Relaxed structures from a DFT study of Si on In's site at the I2 stacking fault on (0001) in InN (P63mc)

They can include metastable forms and reference structures, such as a clean host or a free molecule. Learned potentials proposed many of the starting structures, and made any amorphous part.

A guest at one site (In95N96Si, charge +1), relaxed in r2SCAN:
192
Lattice="10.6427 -6.1446 0 0 12.2892 0 -1.7738 -1.0241 22.9259" pbc="T T T"
N 5.322 -3.075 2.158
N 8.867 -3.072 2.16
N 0.002 0.001 2.151
N 3.547 0 2.156
N 7.094 0.001 2.156
N 1.774 3.072 2.156
N 5.322 3.072 2.159
N 8.872 3.072 2.163
N -0.002 6.146 2.158
N 3.548 6.143 2.156
N 7.097 6.147 2.163
N 1.773 9.215 2.16
In 3.548 -2.049 2.849
In 1.774 1.024 2.849
In 0 4.097 2.849
In 8.874 -5.121 2.854
In 7.093 -2.045 2.854
In 5.321 1.024 2.85
In 8.865 1.023 2.856
In 3.547 4.096 2.85
In 7.095 4.096 2.852
In 1.776 7.165 2.854
In 5.319 7.166 2.856
In 0.002 10.246 2.854
N 8.882 -5.121 5.032
N 3.548 -2.048 5.025
N 7.09 -2.038 5.032
N 1.779 1.027 5.024
N 5.316 1.027 5.025
N 8.857 1.023 5.033
N 0.001 4.096 5.025
N 3.547 4.09 5.025
N 7.095 4.096 5.027
N 1.78 7.158 5.032
N 5.315 7.159 5.033
N 0.006 10.252 5.032
In 5.32 -3.078 5.71
In 8.865 -3.068 5.709
In 0.017 0.009 5.738
In 3.548 0 5.714
In 7.079 0.009 5.737
In 1.774 3.072 5.714
In 5.321 3.072 5.715
In 8.874 3.077 5.709
In -0.006 6.146 5.71
In 3.547 6.126 5.737
In 7.102 6.146 5.709
In 1.776 9.211 5.709
N 5.318 -3.092 7.883
N 8.854 -3.059 7.882
N 0.048 0.028 7.932
N 3.548 -0.007 7.893
N 7.048 0.027 7.932
N 1.768 3.076 7.893
N 5.328 3.076 7.894
N 8.885 3.086 7.883
N 3.548 6.09 7.932
N -0.019 6.151 7.883
N 7.115 6.151 7.883
N 1.778 9.197 7.882
In 8.884 -5.106 8.576
In 3.548 -2.065 8.565
In 7.076 -2.043 8.576
In 8.854 1.038 8.576
In 1.825 1.053 8.624
In 5.271 1.053 8.624
In 3.548 4.038 8.624
In -0.014 4.104 8.565
In 7.11 4.105 8.564
In 1.769 7.149 8.576
In 5.327 7.149 8.576
In 0.02 10.247 8.576
N 3.548 -2.052 10.74
N -0.003 4.098 10.74
N 7.098 4.098 10.739
N 8.921 -5.099 10.755
N 7.051 -2.014 10.755
N 8.817 1.045 10.755
N 1.781 7.113 10.755
N 5.314 7.113 10.755
N 0.044 10.275 10.755
N 2.068 1.194 10.865
N 5.028 1.194 10.865
N 3.548 3.757 10.865
In 7.095 -4.097 11.443
In 8.858 -1.018 11.445
In 8.88 5.127 11.445
In 0 8.193 11.443
In 3.548 8.18 11.445
In 1.822 -0.973 11.455
In 5.273 -0.973 11.455
Si 3.548 2.048 11.459
In 0.068 2.064 11.455
In 7.027 2.064 11.455
In 1.794 5.053 11.455
In 5.301 5.053 11.455
N 3.548 2.048 13.265
N 7.095 -4.097 13.61
N 1.772 -1.009 13.611
N 5.323 -1.009 13.611
N 8.877 -1.029 13.611
N 0.012 2.039 13.611
N 7.083 2.039 13.611
N 1.787 5.114 13.611
N 5.308 5.114 13.611
N 8.861 5.116 13.611
N 0 8.193 13.61
N 3.548 8.202 13.611
In 5.322 -3.065 14.314
In 8.875 -3.077 14.314
In -0.012 -0.007 14.321
In 3.548 0.031 14.254
In 7.107 -0.007 14.321
In 1.801 3.057 14.254
In 5.294 3.057 14.254
In 8.863 3.067 14.314
In 0.007 6.142 14.314
In 7.088 6.141 14.314
In 3.548 6.158 14.321
In 1.773 9.224 14.314
N 3.548 0.026 16.42
N 1.796 3.059 16.42
N 5.299 3.059 16.42
N 5.321 -3.068 16.476
N 8.873 -3.074 16.476
N -0.003 -0.002 16.48
N 7.098 -0.002 16.479
N 8.864 3.07 16.476
N 0.004 6.142 16.476
N 3.548 6.147 16.479
N 7.091 6.142 16.476
N 1.774 9.221 16.476
In 7.095 -4.097 17.178
In 1.782 -1.015 17.162
In 5.313 -1.015 17.162
In 8.871 -1.026 17.181
In 3.548 2.048 17.19
In 0.012 2.051 17.162
In 7.083 2.051 17.162
In 1.777 5.109 17.162
In 5.318 5.108 17.162
In 8.866 5.119 17.181
In 0 8.193 17.178
In 3.548 8.195 17.181
N 7.095 -4.096 19.344
N 1.78 -1.021 19.33
N 5.316 -1.021 19.331
N 8.869 -1.024 19.346
N 3.548 2.048 19.347
N 0.006 2.052 19.33
N 7.089 2.051 19.331
N 1.774 5.114 19.331
N 5.321 5.113 19.331
N 8.869 5.12 19.346
N 0 8.193 19.344
N 3.548 8.192 19.346
In 5.321 -3.069 20.041
In 8.871 -3.074 20.041
In 0.003 0.002 20.035
In 3.548 -0.001 20.049
In 7.092 0.002 20.037
In 1.773 3.073 20.049
In 8.866 3.07 20.041
In 0.003 6.143 20.041
In 3.548 6.141 20.037
In 7.092 6.143 20.041
In 1.774 9.22 20.041
In 5.323 3.073 20.052
N 5.321 -3.071 22.211
N 8.869 -3.073 22.212
N 0.001 0 22.206
N 3.547 0 22.215
N 7.094 0.001 22.208
N 1.774 3.072 22.215
N 5.322 3.073 22.219
N 8.868 3.07 22.211
N 0.001 6.144 22.211
N 3.548 6.143 22.208
N 7.093 6.144 22.211
N 1.773 9.217 22.212
In 7.094 -4.097 22.91
In 1.772 -1.024 22.91
In 5.323 -1.024 22.91
In 8.868 -1.023 22.909
In -0.001 2.047 22.91
In 3.548 2.048 22.914
In 7.097 2.047 22.915
In 1.775 5.121 22.91
In 5.321 5.122 22.915
In 8.869 5.12 22.904
In 0 8.192 22.91
In 3.548 8.192 22.909

A guest at one site (In95N96Si, charge +1), relaxed in r2SCAN:
192
Lattice="10.6427 -6.1446 0 0 12.2892 0 -1.7738 -1.0241 22.9259" pbc="T T T"
In 5.319 3.071 -0.002
N -0.003 -0.002 2.15
N 5.315 -3.07 2.171
N 8.875 -3.076 2.176
N 3.551 -0.002 2.152
N 7.091 0.005 2.172
N 1.774 3.076 2.152
N 5.316 3.069 2.178
N 8.877 3.074 2.171
N -0.001 6.138 2.171
N 3.55 6.138 2.172
N 7.101 6.15 2.171
N 1.774 9.223 2.176
In 7.096 -2.048 2.849
In 1.774 1.024 2.813
In 7.096 4.097 2.849
In 1.774 7.169 2.849
In 8.88 -5.126 2.867
In 3.547 -2.037 2.867
In 5.312 1.019 2.868
In 8.87 1.024 2.857
In 0.01 4.09 2.867
In 3.538 4.09 2.868
In 5.322 7.169 2.857
In 0.002 10.253 2.867
N 7.096 -2.048 5.023
N 1.774 1.024 4.972
N 8.87 1.024 5.037
N 7.096 4.096 5.023
N 1.774 7.169 5.023
N 5.322 7.169 5.037
N 8.9 -5.132 5.055
N 3.543 -2.017 5.056
N 5.292 1.012 5.056
N 0.025 4.076 5.056
N 3.523 4.076 5.056
N 0.006 10.273 5.055
In 5.317 -3.064 5.713
In 8.866 -3.071 5.709
In 3.498 0.029 5.75
In 7.086 0 5.713
In 1.774 3.015 5.75
In 5.325 3.074 5.709
In 8.875 3.08 5.713
In 0.005 6.136 5.713
In 3.544 6.136 5.713
In 7.106 6.145 5.713
In 1.774 9.213 5.709
In 0.05 0.029 5.75
N 8.867 -3.071 7.877
N 5.283 -3.036 7.885
N 7.045 0.016 7.885
N 5.325 3.074 7.877
N 8.909 3.109 7.885
N 0.013 6.092 7.885
N 3.537 6.092 7.885
N 7.147 6.161 7.885
N 1.775 9.214 7.877
N 0.295 0.17 7.984
N 3.254 0.17 7.984
N 1.775 2.732 7.984
In 8.937 -5.107 8.574
In 3.504 -1.997 8.574
In 7.088 -2.044 8.576
Si 1.774 1.024 8.577
In 5.255 1.037 8.574
In 8.87 1.024 8.562
In 0.023 4.032 8.574
In 3.526 4.032 8.574
In 7.104 4.101 8.576
In 1.775 7.16 8.576
In 5.322 7.169 8.562
In 0.046 10.292 8.574
N 1.774 1.024 10.384
N 8.882 -5.133 10.731
N 7.106 -2.054 10.742
N 3.553 -2.031 10.731
N 5.31 1.012 10.731
N 8.87 1.024 10.73
N 0.017 4.092 10.731
N 3.532 4.091 10.731
N 7.085 4.09 10.742
N 1.774 7.181 10.742
N 5.322 7.169 10.73
N -0.004 10.258 10.731
In 7.103 -4.106 11.44
In 1.775 -0.995 11.373
In 8.881 -1.026 11.44
In 0.026 2.034 11.373
In 3.523 2.033 11.373
In 7.088 2.039 11.44
In 5.31 5.119 11.44
In -0.004 8.204 11.44
In 3.553 8.203 11.44
In 5.335 -1.031 11.452
In 1.775 5.135 11.452
In 8.857 5.113 11.452
N 1.774 -0.995 13.545
N 0.026 2.034 13.545
N 3.523 2.033 13.545
N 7.103 -4.104 13.609
N 5.327 -1.027 13.616
N 8.879 -1.027 13.608
N 7.088 2.04 13.608
N 1.774 5.127 13.616
N 5.311 5.117 13.608
N 8.864 5.117 13.616
N -0.002 8.203 13.609
N 3.551 8.203 13.608
In 5.331 -3.075 14.32
In 8.889 -3.084 14.293
In 0 -0.001 14.301
In 3.549 -0.001 14.301
In 7.103 -0.007 14.321
In 1.774 3.073 14.301
In 5.302 3.061 14.292
In 8.86 3.069 14.321
In 7.088 6.138 14.321
In 0.002 6.154 14.32
In 3.546 6.154 14.321
In 1.774 9.239 14.293
N 5.324 -3.073 16.484
N 8.878 -3.077 16.463
N 0.002 0.001 16.468
N 3.547 0.001 16.468
N 7.098 -0.003 16.486
N 1.774 3.071 16.468
N 5.313 3.067 16.462
N 8.865 3.071 16.486
N 0.001 6.147 16.484
N 3.547 6.147 16.486
N 7.092 6.142 16.486
N 1.774 9.226 16.463
In 7.101 -4.096 17.178
In 1.775 -1.021 17.18
In 5.321 -1.024 17.18
In 8.872 -1.029 17.179
In 0.004 2.047 17.18
In 3.545 2.047 17.18
In 7.088 2.048 17.179
In 1.774 5.119 17.18
In 5.318 5.114 17.179
In 8.87 5.121 17.178
In 0.003 8.197 17.178
In 3.546 8.198 17.179
N 7.096 -4.095 19.348
N 1.775 -1.024 19.349
N 0.001 2.049 19.349
N 3.549 2.048 19.349
N 8.87 5.121 19.349
N 0.002 8.192 19.348
N 5.321 -1.024 19.351
N 8.87 -1.025 19.35
N 7.092 2.048 19.35
N 1.774 5.12 19.351
N 5.32 5.117 19.35
N 3.548 8.194 19.35
In 8.869 -3.072 20.048
In 0 0 20.047
In 3.549 0.001 20.049
In 7.096 -0.001 20.049
In 1.776 3.073 20.049
In 8.869 3.07 20.043
In 3.548 6.145 20.049
In 7.094 6.145 20.043
In 1.774 9.216 20.048
In 5.322 -3.073 20.051
In 5.32 3.071 20.056
In 0.001 6.145 20.051
N 5.322 -3.073 22.228
N 8.867 -3.072 22.22
N 0 0 22.219
N 3.55 0.002 22.22
N 7.096 0 22.224
N 1.777 3.073 22.22
N 5.321 3.072 22.231
N 8.87 3.069 22.216
N 0 6.145 22.228
N 3.548 6.145 22.224
N 7.093 6.147 22.216
N 1.773 9.214 22.22
In 7.097 -4.098 22.921
In 1.777 -1.026 22.906
In 5.321 -1.022 22.919
In 7.099 2.048 22.919
In 0.001 2.052 22.906
In -1.774 5.118 22.919
In 1.775 5.118 22.919
In 5.323 5.123 22.919
In 8.865 5.118 22.903
In 0 8.195 22.921
In 3.546 8.193 22.919

A guest at one site (In95N96Si, charge +1), relaxed in r2SCAN:
192
Lattice="10.6427 -6.1446 0 0 12.2892 0 -1.7738 -1.0241 22.9259" pbc="T T T"
N 5.319 -3.071 2.146
N 8.87 -3.074 2.144
N 7.095 0.001 2.15
N 5.322 3.072 2.143
N 8.872 3.073 2.147
N 0.001 6.141 2.146
N 3.549 6.143 2.15
N 7.098 6.146 2.147
N 1.774 9.218 2.144
N 0.001 0 2.154
N 3.548 0.001 2.154
N 1.775 3.071 2.154
In 8.869 -5.12 2.85
In 3.547 -2.049 2.847
In 7.095 -2.05 2.843
In 5.322 1.027 2.849
In 8.871 1.024 2.844
In -0.001 4.095 2.847
In 3.55 4.095 2.849
In 7.097 4.097 2.841
In 1.773 7.169 2.843
In 5.323 7.17 2.844
In 0.002 10.24 2.85
In 1.774 1.024 2.853
N 8.87 -5.121 5.022
N 7.094 -2.052 5.017
N 3.545 -2.047 5.019
N 1.774 1.024 5.025
N 5.321 1.028 5.022
N 8.874 1.024 5.018
N 0 4.092 5.019
N 3.551 4.093 5.022
N 7.099 4.098 5.014
N 1.771 7.168 5.017
N 5.324 7.172 5.018
N 0.001 10.241 5.022
In 5.316 -3.069 5.715
In 8.869 -3.073 5.716
In 0 -0.001 5.716
In 3.549 0 5.717
In 7.097 -0.001 5.702
In 1.775 3.072 5.716
In 5.33 3.076 5.717
In 8.869 3.072 5.714
In 0.001 6.137 5.715
In 3.548 6.145 5.702
In 7.096 6.144 5.714
In 1.774 9.216 5.716
N 5.304 -3.062 7.894
N 8.866 -3.073 7.892
N 0.001 0 7.893
N 3.55 0.003 7.893
N 7.096 0 7.874
N 1.779 3.071 7.893
N 5.341 3.083 7.895
N 8.872 3.069 7.891
N 0.001 6.123 7.894
N 3.549 6.145 7.874
N 7.095 6.148 7.891
N 1.772 9.213 7.892
In 8.869 -5.121 8.583
In 3.531 -2.039 8.602
In 7.087 -2.044 8.571
In 1.775 1.024 8.584
In 5.331 1.029 8.571
In 8.87 1.014 8.57
In 0.001 4.076 8.603
In 3.557 4.101 8.571
In 7.114 4.106 8.603
In 1.774 7.159 8.571
In 5.314 7.174 8.57
In 0.001 10.24 8.583
N 8.864 -5.117 10.769
N 3.501 -2.021 10.804
N 7.076 -2.039 10.751
N 1.781 1.027 10.769
N 5.34 1.037 10.751
N 8.872 1.003 10.75
N 0.001 4.042 10.804
N 3.568 4.105 10.751
N 7.144 4.124 10.804
N 1.772 7.147 10.751
N 5.305 7.181 10.75
N 0.001 10.234 10.769
In 7.079 -4.087 11.437
In 3.565 2.058 11.437
In 0.001 8.173 11.437
In 1.725 -0.995 11.504
In 5.307 -1.009 11.453
In 8.864 -1.045 11.453
In 0.001 1.99 11.504
In 7.117 2.054 11.453
In 1.78 5.099 11.453
In 5.338 5.136 11.453
In 8.92 5.149 11.504
In 3.528 8.198 11.453
N 7.086 -4.091 13.61
N 8.875 -1.082 13.633
N 5.268 -1 13.633
N 3.558 2.054 13.61
N 7.143 2.083 13.633
N 1.769 5.062 13.633
N 5.376 5.145 13.633
N 0.001 8.182 13.61
N 3.501 8.227 13.633
N 1.481 -0.855 13.747
N 0.001 1.71 13.747
N 9.163 5.29 13.747
In 5.306 -3.063 14.318
In 8.881 -3.143 14.329
Si 0.001 0 14.341
In 3.481 0.025 14.329
In 7.096 0 14.317
In 1.763 3.001 14.329
In 5.338 3.081 14.318
In 8.925 3.118 14.329
In 0.001 6.127 14.318
In 3.548 6.144 14.317
In 7.163 6.17 14.329
In 1.719 9.262 14.329
N 0.001 0 16.144
N 5.318 -3.07 16.479
N 8.871 -3.086 16.479
N 3.536 0.005 16.479
N 7.096 0 16.478
N 1.772 3.059 16.479
N 5.326 3.075 16.479
N 8.88 3.081 16.479
N 0 6.14 16.479
N 3.548 6.145 16.478
N 7.108 6.15 16.479
N 1.764 9.225 16.479
In 1.747 -1.008 17.119
In 0 2.017 17.119
In 8.897 5.136 17.119
In 7.086 -4.091 17.186
In 5.316 -1.021 17.175
In 8.869 -1.031 17.175
In 3.557 2.054 17.186
In 7.102 2.052 17.175
In 1.774 5.114 17.175
In 5.328 5.124 17.175
In 0.001 8.182 17.186
In 3.542 8.196 17.175
N 7.094 -4.095 19.343
N 1.752 -1.011 19.285
N 5.318 -1.022 19.338
N 8.87 -1.029 19.338
N 0.001 2.023 19.285
N 3.55 2.049 19.343
N 7.099 2.051 19.338
N 1.774 5.116 19.338
N 5.326 5.122 19.338
N 8.892 5.133 19.285
N 0 8.191 19.343
N 3.544 8.196 19.338
In 5.319 -3.071 20.043
In 8.878 -3.081 20.025
In 3.537 -0.004 20.025
In 7.095 0 20.04
In 1.765 3.064 20.025
In 5.324 3.074 20.043
In 8.872 3.084 20.025
In 0.001 6.142 20.043
In 3.548 6.144 20.04
In 7.107 6.141 20.025
In 1.771 9.229 20.025
In 0 0 20.053
N 5.322 -3.072 22.208
N 8.875 -3.077 22.194
N 0 0 22.21
N 3.542 -0.004 22.194
N 7.095 0 22.206
N 1.768 3.069 22.194
N 5.322 3.072 22.208
N 8.87 3.079 22.193
N 0.001 6.145 22.208
N 3.548 6.144 22.206
N 7.102 6.141 22.193
N 1.774 9.224 22.194
In 7.099 -4.099 22.898
In 1.775 -1.025 22.913
In 5.319 -1.022 22.904
In 8.869 -1.028 22.902
In 0.001 2.049 22.913
In 3.545 2.046 22.898
In 7.099 2.05 22.902
In 1.775 5.117 22.904
In 5.325 5.123 22.902
In 8.868 5.12 22.914
In 0 8.196 22.898
In 3.545 8.194 22.902

A guest at one site (In95N96Si, charge +1), relaxed in r2SCAN:
192
Lattice="10.6427 -6.1446 0 0 12.2892 0 -1.7738 -1.0241 22.9259" pbc="T T T"
In 8.87 -3.084 0.005
In 3.537 0.006 0.005
In 1.773 3.061 0.005
In 8.879 3.079 0.004
In 7.106 6.15 0.004
In 1.764 9.224 0.005
N 0 0.001 2.113
N 5.324 -3.073 2.16
N 8.875 -3.104 2.193
N 3.518 0.012 2.194
N 7.096 0.001 2.175
N 1.769 3.041 2.194
N 5.319 3.071 2.161
N 8.894 3.093 2.193
N 0 6.148 2.16
N 3.548 6.145 2.175
N 7.126 6.156 2.193
N 1.749 9.238 2.193
In 3.553 -2.051 2.842
In 0 4.103 2.842
In 7.09 4.094 2.842
In 8.918 -5.148 2.89
In 7.102 -2.056 2.851
In 1.725 0.996 2.89
In 5.311 1.023 2.851
In 8.873 1.034 2.851
In 3.541 4.089 2.851
In 1.77 7.179 2.851
In 5.332 7.168 2.851
In 0 10.298 2.89
N 3.558 -2.054 5.008
N 7.139 -2.084 5.024
N 5.268 1.005 5.024
N 8.879 1.081 5.024
N 0 4.109 5.008
N 3.504 4.06 5.024
N 7.085 4.091 5.008
N 5.375 7.15 5.024
N 1.764 7.225 5.024
N 9.163 -5.289 5.126
N 1.481 0.855 5.126
N 0 10.58 5.126
In 5.335 -3.079 5.711
In 8.923 -3.117 5.71
Si 0 0 5.719
In 3.482 -0.023 5.709
In 7.096 0.001 5.698
In 1.721 3.027 5.709
In 5.309 3.065 5.711
In 8.882 3.142 5.71
In 3.548 6.145 5.697
In 7.162 6.121 5.71
In 0 6.16 5.711
In 1.762 9.286 5.71
N 0 0 7.523
N 5.327 -3.075 7.871
N 8.881 -3.08 7.861
N 3.535 -0.006 7.861
N 7.096 0.001 7.86
N 1.762 3.065 7.861
N 5.316 3.069 7.871
N 8.87 3.087 7.861
N 3.548 6.145 7.859
N 7.109 6.138 7.861
N 0 6.152 7.871
N 1.774 9.232 7.861
In 8.895 -5.135 8.501
In 1.748 1.009 8.501
In 0.001 10.271 8.501
In 3.557 -2.053 8.576
In 7.105 -2.05 8.563
In 5.315 1.017 8.563
In 8.866 1.034 8.563
In 0 4.107 8.576
In 3.539 4.095 8.563
In 7.086 4.092 8.577
In 1.777 7.178 8.563
In 5.328 7.162 8.563
N 8.895 -5.134 10.672
N 3.554 -2.051 10.74
N 7.105 -2.05 10.732
N 1.748 1.01 10.672
N 5.314 1.017 10.732
N 8.867 1.035 10.732
N 0 4.103 10.74
N 3.538 4.094 10.732
N 7.09 4.094 10.74
N 1.777 7.179 10.732
N 5.329 7.162 10.732
N 0 10.271 10.672
In 7.114 -4.107 11.419
In 1.775 -1.024 11.429
In 5.329 -1.03 11.448
In 8.87 -1.013 11.447
In 3.529 2.038 11.419
In 7.086 2.044 11.448
In 0 2.05 11.429
In 1.773 5.131 11.448
In 5.313 5.115 11.448
In 8.868 5.12 11.429
In 0 8.215 11.419
In 3.557 8.189 11.447
N 7.105 -4.102 13.595
N 1.772 -1.022 13.601
N 5.324 -1.027 13.619
N 8.87 -1.019 13.618
N 0 2.047 13.6
N 3.536 2.042 13.594
N 7.09 2.047 13.619
N 1.772 5.125 13.619
N 5.317 5.118 13.619
N 8.871 5.122 13.6
N 0 8.205 13.595
N 3.552 8.192 13.618
In 5.33 -3.077 14.317
In 8.872 -3.07 14.315
In 0 0.001 14.314
In 3.547 -0.002 14.317
In 7.095 0 14.327
In 1.771 3.074 14.317
In 5.31 3.066 14.315
In 8.867 3.074 14.315
In 3.547 6.146 14.327
In 7.095 6.142 14.315
In 0 6.156 14.317
In 1.776 9.219 14.315
N 5.323 -3.074 16.488
N 8.87 -3.07 16.485
N 0.001 0.001 16.484
N 3.548 0.001 16.487
N 7.095 -0.001 16.496
N 1.774 3.073 16.487
N 5.316 3.07 16.485
N 8.868 3.073 16.485
N -0.001 6.148 16.488
N 3.546 6.146 16.496
N 7.095 6.145 16.485
N 1.775 9.217 16.485
In 7.098 -4.095 17.185
In 1.774 -1.024 17.184
In 5.32 -1.025 17.188
In 8.871 -1.024 17.191
In -0.001 2.05 17.184
In 3.545 2.048 17.193
In 7.092 2.05 17.183
In 1.772 5.121 17.189
In 5.321 5.118 17.183
In 8.869 5.121 17.182
In 0.001 8.195 17.185
In 3.548 8.195 17.191
N 7.097 -4.093 19.357
N 1.775 -1.026 19.356
N 5.321 -1.024 19.363
N 8.87 -1.024 19.367
N 3.547 2.049 19.368
N 7.092 2.049 19.356
N -0.001 2.051 19.356
N 1.773 5.121 19.363
N 5.32 5.118 19.356
N 8.869 5.121 19.355
N 0.003 8.194 19.357
N 3.547 8.194 19.367
In 0.003 0.002 20.043
In 8.868 3.07 20.042
In 7.092 6.146 20.042
In 5.325 -3.072 20.057
In 8.869 -3.074 20.061
In 3.546 -0.002 20.058
In 7.094 0.003 20.055
In 1.77 3.073 20.058
In 5.323 3.074 20.06
In 0.001 6.148 20.057
In 3.549 6.143 20.055
In 1.772 9.219 20.061
N 5.329 -3.074 22.235
N 8.869 -3.078 22.241
N 0.003 0.002 22.215
N 3.542 -0.005 22.236
N 7.093 0.008 22.234
N 1.766 3.071 22.236
N 5.326 3.076 22.241
N 8.869 3.07 22.215
N 3.553 6.14 22.234
N 7.093 6.147 22.215
N 0.002 6.153 22.235
N 1.769 9.22 22.241
In 3.549 -4.097 22.912
In 5.322 -1.023 22.921
In 8.869 -1.022 22.912
In 3.547 2.048 22.912
In 1.774 5.121 22.921
In 8.869 5.121 22.88

A guest at one site (In95N96Si, charge +1), relaxed in r2SCAN:
192
Lattice="10.6427 -6.1446 0 0 12.2892 0 -1.7738 -1.0241 22.9259" pbc="T T T"
N 5.318 -3.069 2.136
N 8.868 -3.071 2.14
N 0.023 0.013 2.082
N 3.526 0.013 2.082
N 7.092 0.003 2.136
N 1.775 3.047 2.082
N 5.323 3.073 2.14
N 8.874 3.075 2.137
N 0.001 6.14 2.136
N 3.548 6.14 2.136
N 7.1 6.147 2.137
N 1.775 9.216 2.14
In 8.881 -5.123 2.823
In 3.545 -2.036 2.823
In 7.093 -2.046 2.84
In 5.31 1.021 2.823
In 8.869 1.024 2.838
In 0.01 4.088 2.823
In 3.539 4.088 2.823
In 7.098 4.098 2.84
In 1.775 7.166 2.84
In 5.322 7.169 2.838
In 0.004 10.253 2.823
In 1.775 1.025 2.851
N 8.875 -5.123 4.992
N 3.548 -2.041 4.992
N 7.096 -2.047 5.005
N 1.775 1.025 5.009
N 5.316 1.021 4.992
N 8.869 1.024 5.004
N 0.007 4.093 4.992
N 3.542 4.094 4.992
N 7.095 4.096 5.005
N 1.775 7.169 5.005
N 5.321 7.169 5.004
N 0.001 10.248 4.992
In 5.32 -3.071 5.701
In 8.873 -3.073 5.696
In 0 0 5.71
In 3.55 0 5.711
In 7.093 0.002 5.703
In 1.775 3.075 5.711
In 5.318 3.07 5.697
In 8.872 3.074 5.7
In 0.001 6.143 5.701
In 3.548 6.142 5.703
In 7.098 6.147 5.7
In 1.775 9.22 5.696
N 5.322 -3.072 7.871
N 8.87 -3.071 7.867
N 0.001 0.001 7.876
N 3.55 0 7.878
N 7.095 0.002 7.874
N 1.775 3.074 7.878
N 5.319 3.071 7.868
N 8.871 3.073 7.87
N 0.001 6.145 7.871
N 3.549 6.143 7.874
N 7.096 6.146 7.87
N 1.776 9.217 7.867
In 8.868 -5.118 8.572
In 3.55 -2.05 8.573
In 7.096 -2.048 8.573
In 1.776 1.025 8.576
In 5.322 1.026 8.579
In 8.87 1.025 8.575
In -0.001 4.099 8.573
In 3.55 4.096 8.579
In 7.094 4.096 8.567
In 1.774 7.169 8.573
In 5.323 7.169 8.575
In 0.002 10.239 8.572
N 8.868 -5.119 10.749
N 7.092 4.095 10.746
N 0.001 10.239 10.749
N 3.552 -2.05 10.751
N 7.094 -2.049 10.754
N 1.776 1.025 10.753
N 5.322 1.027 10.759
N 8.871 1.024 10.755
N 0 4.101 10.751
N 3.55 4.095 10.759
N 1.773 7.168 10.754
N 5.322 7.171 10.755
In 1.777 -1.026 11.446
In 0 2.052 11.446
In 8.866 5.119 11.443
In 7.097 -4.097 11.462
In 5.321 -1.022 11.459
In 8.868 -1.025 11.458
In 3.546 2.047 11.465
In 7.099 2.05 11.458
In 1.775 5.119 11.459
In 5.324 5.123 11.458
In 0.001 8.195 11.462
In 3.546 8.192 11.458
N 7.101 -4.099 13.649
N 1.777 -1.026 13.623
N 5.317 -1.019 13.643
N 8.867 -1.03 13.643
N 0 2.051 13.623
N 7.102 2.051 13.643
N 1.775 5.114 13.643
N 5.327 5.125 13.643
N 8.867 5.119 13.621
N 0 8.199 13.649
N 3.541 8.195 13.643
N 3.543 2.045 13.651
In 5.321 -3.072 14.327
In 8.879 -3.078 14.344
In 0 0 14.294
In 3.537 -0.006 14.345
In 7.095 0 14.335
In 1.764 3.066 14.345
In 5.323 3.073 14.328
In 8.87 3.085 14.344
In 0 6.144 14.327
In 3.548 6.144 14.335
In 7.106 6.139 14.344
In 1.773 9.228 14.344
N 5.319 -3.071 16.501
N 8.894 -3.093 16.532
N 0 0 16.453
N 3.517 -0.012 16.533
N 7.095 0 16.514
N 1.749 3.052 16.533
N 5.324 3.074 16.501
N 8.875 3.105 16.532
N 0 6.142 16.501
N 3.548 6.144 16.514
N 7.126 6.133 16.532
N 1.769 9.249 16.532
In 7.091 -4.094 17.182
In 1.725 -0.996 17.23
In 5.311 -1.022 17.191
In 8.873 -1.034 17.191
In 0 1.992 17.23
In 3.552 2.051 17.182
In 7.102 2.056 17.191
In 1.77 5.111 17.191
In 5.332 5.122 17.191
In 8.918 5.149 17.23
In 0 8.188 17.182
In 3.541 8.201 17.191
N 7.087 -4.091 19.348
N 3.557 2.054 19.348
N 0 8.183 19.348
N 8.879 -1.08 19.363
N 5.268 -1.004 19.364
N 7.139 2.085 19.364
N 1.765 5.065 19.364
N 5.375 5.14 19.364
N 3.504 8.229 19.363
N -1.48 -0.855 19.465
N 1.481 -0.855 19.465
N 0 1.709 19.465
In 5.309 -3.065 20.048
In 8.883 -3.141 20.049
In 3.481 0.023 20.049
In 7.095 0 20.037
In 1.76 3.003 20.049
In 5.334 3.08 20.048
In 8.922 3.119 20.049
In 0 6.13 20.048
In 3.548 6.145 20.037
In 7.162 6.167 20.049
In 1.721 9.263 20.049
Si 0 0 20.059
N 0 0 21.862
N 5.318 -3.07 22.208
N 8.872 -3.085 22.201
N 3.535 0.004 22.201
N 7.096 0 22.2
N 1.771 3.059 22.201
N 5.326 3.075 22.208
N 8.88 3.082 22.201
N 0 6.14 22.208
N 3.548 6.145 22.2
N 7.109 6.149 22.201
N 1.764 9.226 22.201
In -1.746 -1.008 22.842
In 1.747 -1.008 22.841
In 0 2.017 22.841
In 7.088 -4.092 22.908
In 5.316 -1.02 22.898
In 8.869 -1.031 22.899
In 3.555 2.053 22.908
In 7.102 2.052 22.899
In 1.775 5.113 22.898
In 5.328 5.125 22.899
In 0.001 8.184 22.908
In 3.541 8.196 22.899
